Relaxed structures: Fd-3m Bi2Ir2O7(111) on P-3m1 MgBr2(0001)

1 cell of Bi2Ir2O7(111) on 4 of MgBr2(0001), with [1-10] along [11-20]; the film is strained by +4.9% and +4.9% in the plane and −3.6% along its normal. The learned potential PET-MAD placed the film on the substrate, for up to three pairs of terminations. DFT then relaxed up to 6 Å on each side of the interface, with the rest of the substrate held and the rest of the film rigid, and the same atoms of each slab alone.

The interface (8 Bi, 24 Br, 8 Ir, 12 Mg and 28 O atoms), relaxed in r2SCAN+rVV10:
80
Lattice="7.6472 0 0 -3.8236 6.6227 0 0 0 40.96" pbc="T T F"
Br 1.914 1.105 6.577
Br 5.737 1.105 6.577
Br 0.002 4.416 6.577
Br 3.826 4.416 6.577
Mg 0 0.002 8.08
Mg 3.824 0.002 8.08
Mg -1.912 3.314 8.08
Mg 1.912 3.314 8.08
Br 0.003 2.209 9.575
Br 3.826 2.209 9.575
Br -1.909 5.52 9.575
Br 1.914 5.52 9.575
Br 1.912 1.104 12.835
Br 5.735 1.104 12.835
Br 0 4.415 12.835
Br 3.824 4.415 12.835
Mg 0 0 14.332
Mg 3.824 0 14.332
Mg -1.912 3.311 14.332
Mg 1.912 3.311 14.332
Br 0 2.208 15.83
Br 3.824 2.208 15.83
Br -1.912 5.519 15.83
Br 1.912 5.519 15.83
Br 1.95 1.078 19.005
Br 5.755 1.111 18.994
Br 0 4.387 18.995
Br 3.876 4.378 18.982
Mg -1.893 3.295 20.517
Mg 1.938 3.253 20.48
Mg -3.764 6.622 20.475
Mg 0.013 6.61 20.506
Br 1.977 5.48 21.765
Br -0.006 2.205 22.02
Br -1.892 5.47 22.049
Br 3.874 2.204 22.054
O 0.354 0.249 24.518
O 1.875 2.875 24.518
O 3.4 0.23 24.569
Bi 1.554 5.672 24.811
Ir 0.065 2.165 24.877
Ir 3.716 2.208 24.892
Ir -1.987 5.605 24.898
O 5.684 1.494 25.218
O -0.376 4.265 25.201
O 4.124 4.223 25.282
O 0.277 2.04 26.772
O 3.444 2.055 26.783
O -1.982 5.913 26.787
O 1.795 5.58 26.889
Bi 3.732 4.338 27.574
Ir 1.851 1.133 27.67
Bi 5.824 1.153 27.703
Bi -0.115 4.532 27.754
O 5.652 3.351 28.197
O 3.364 0.179 28.609
O 0.273 0.307 28.608
O 1.886 2.922 28.602
O 5.657 0.731 30.09
O 0.307 4.653 30.082
O 3.425 4.66 30.107
Ir 3.768 0.024 30.534
Ir 7.579 0.05 30.54
Ir 1.858 3.349 30.534
Bi 5.559 3.38 30.64
O 3.427 2.029 31.016
O 0.311 2.054 31.029
O -2.002 5.957 31.028
O 1.788 3.8 32.441
O 0.374 6.487 32.436
O 3.385 6.389 32.451
O 5.627 3.337 32.813
Bi 0.191 2.541 33.408
Bi 3.912 1.841 33.489
Ir 1.832 5.544 33.505
Bi -2.403 5.622 33.471
O 1.827 1.135 33.929
O 5.549 0.593 34.405
O 0.432 4.625 34.365
O 3.331 4.809 34.391

The strained slab of Fd-3m Bi2Ir2O7(111) alone (8 Bi, 8 Ir and 28 O atoms), relaxed in r2SCAN+rVV10:
44
Lattice="7.6472 0 0 -3.8236 6.6227 0 0 0 23.04" pbc="T T F"
O 3.38 0.248 6.632
O 0.407 0.259 6.603
O 1.896 2.828 6.596
Bi 1.504 5.66 6.737
Ir 0.112 2.142 6.997
Ir 3.722 2.2 7.03
Ir -1.974 5.617 7.024
O 5.691 1.474 7.326
O -0.344 4.274 7.283
O 4.156 4.21 7.406
O 1.803 5.568 8.804
O 0.277 2.035 8.901
O 3.464 2.043 8.92
O -1.965 5.901 8.917
Bi 3.762 4.391 9.659
Ir 1.863 1.122 9.788
Bi 5.78 1.137 9.754
Bi -0.062 4.484 9.833
O 5.667 3.344 10.251
O 3.389 0.169 10.708
O 0.282 0.28 10.707
O 1.883 2.92 10.703
O 5.67 0.718 12.185
O 0.321 4.64 12.178
O 3.438 4.647 12.202
Ir 3.782 0.011 12.629
Ir 7.593 0.037 12.636
Ir 1.872 3.336 12.63
Bi 5.573 3.367 12.735
O 0.325 2.041 13.124
O 3.441 2.017 13.111
O -1.989 5.944 13.123
O 1.802 3.787 14.536
O 3.399 6.376 14.546
O 0.388 6.475 14.531
O 5.641 3.325 14.909
Bi 0.204 2.528 15.503
Bi 3.926 1.828 15.584
Ir 1.846 5.531 15.6
Bi -2.39 5.609 15.566
O 1.84 1.122 16.024
O 5.562 0.58 16.5
O 0.446 4.612 16.461
O 3.344 4.797 16.486

The interface (8 Bi, 24 Br, 8 Ir, 12 Mg and 28 O atoms), relaxed in r2SCAN+rVV10:
80
Lattice="7.6472 0 0 -3.8236 6.6227 0 0 0 43.2" pbc="T T F"
Br 1.914 1.105 7.524
Br 5.737 1.105 7.524
Br 0.002 4.416 7.524
Br 3.826 4.416 7.524
Mg 0 0.002 9.027
Mg 3.824 0.002 9.027
Mg -1.912 3.314 9.027
Mg 1.912 3.314 9.027
Br 0.003 2.209 10.522
Br 3.826 2.209 10.522
Br -1.909 5.52 10.522
Br 1.914 5.52 10.522
Br 1.912 1.104 13.782
Br 5.735 1.104 13.782
Br 0 4.415 13.782
Br 3.824 4.415 13.782
Mg 0 0 15.28
Mg 3.824 0 15.28
Mg -1.912 3.311 15.28
Mg 1.912 3.311 15.28
Br 0 2.208 16.777
Br 3.824 2.208 16.777
Br -1.912 5.519 16.777
Br 1.912 5.519 16.777
Br 1.885 1.096 20.041
Br 5.742 1.094 20.032
Br 3.817 4.44 20.035
Br -0.009 4.419 20.074
Mg 3.818 0.026 21.55
Mg 7.631 0.004 21.549
Mg 1.923 3.309 21.547
Mg 5.71 3.295 21.54
Br 3.815 2.216 22.977
Br -0.005 2.211 23.065
Br -1.922 5.515 23.058
Br 1.901 5.523 23.068
O 3.728 0.52 25.651
O 5.335 2.882 25.697
O 2.444 3.098 25.729
O 3.785 6.622 26.161
Bi -1.709 5.9 26.507
Ir 3.822 2.183 26.627
Bi -0.418 2.099 26.661
Bi 2.202 5.206 26.725
O -0.08 4.478 27.347
O 2.366 1.214 27.655
O 5.373 1.299 27.652
O 3.816 3.937 27.657
O -0.011 1.738 29.082
O -2.241 5.685 29.122
O 2.317 5.677 29.092
Bi -0.219 4.454 29.475
Ir 5.749 1.049 29.562
Ir 1.935 1.066 29.56
Ir 3.848 4.36 29.57
O 3.815 0.373 29.982
O 2.343 3.037 30.018
O 5.389 3.051 29.952
O 1.576 0.891 31.496
O 6.083 0.858 31.499
O 3.824 4.769 31.497
O -0.028 4.347 31.926
Bi 1.931 3.23 32.363
Ir 3.836 6.589 32.425
Bi 5.715 3.27 32.496
Bi 0.044 6.59 32.458
O 0.02 1.796 33.303
O -2.213 5.672 33.297
O 2.259 5.682 33.318
O 3.751 2.128 33.406
O -1.544 3.479 34.809
O 1.643 3.433 34.923
O 0.019 6.245 34.878
Ir -0.033 2.098 35.196
Ir -1.954 5.477 35.186
Ir 2.08 5.573 35.224
Bi 3.412 2.042 35.489
O 1.535 0.84 35.555
O 3.859 4.868 35.627
O 6.216 0.814 35.669

The strained slab of Fd-3m Bi2Ir2O7(111) alone (8 Bi, 8 Ir and 28 O atoms), relaxed in r2SCAN+rVV10:
44
Lattice="7.6472 0 0 -3.8236 6.6227 0 0 0 23.04" pbc="T T F"
O 3.741 0.537 6.472
O 5.332 2.875 6.559
O 2.432 3.087 6.599
O 7.613 0.029 7.051
Bi -1.668 5.92 7.302
Ir 3.817 2.196 7.462
Bi -0.417 2.098 7.559
Bi 2.214 5.239 7.616
O -0.088 4.553 8.209
O 2.387 1.186 8.505
O 5.371 1.284 8.503
O 3.817 3.943 8.51
O -0.015 1.73 9.927
O 2.32 5.675 9.944
O -2.245 5.68 9.988
Bi -0.245 4.497 10.336
Ir 5.746 1.047 10.42
Ir 1.936 1.058 10.414
Ir 3.847 4.351 10.429
O 3.813 0.363 10.841
O 5.384 3.046 10.811
O 2.352 3.027 10.875
O 1.573 0.89 12.353
O 6.08 0.857 12.356
O 3.821 4.768 12.355
O -0.03 4.346 12.783
Bi 1.928 3.228 13.221
Bi 0.041 6.588 13.316
Ir 3.833 6.588 13.282
Bi 5.713 3.268 13.354
O 0.017 1.795 14.16
O -2.216 5.671 14.154
O 2.257 5.68 14.175
O 3.749 2.127 14.263
O -1.546 3.477 15.666
O 0.017 6.243 15.735
O 1.641 3.431 15.78
Ir -1.957 5.476 16.044
Ir -0.036 2.097 16.053
Ir 2.078 5.571 16.081
Bi 3.409 2.041 16.346
O 1.532 0.838 16.412
O 6.214 0.812 16.526
O 3.856 4.866 16.484
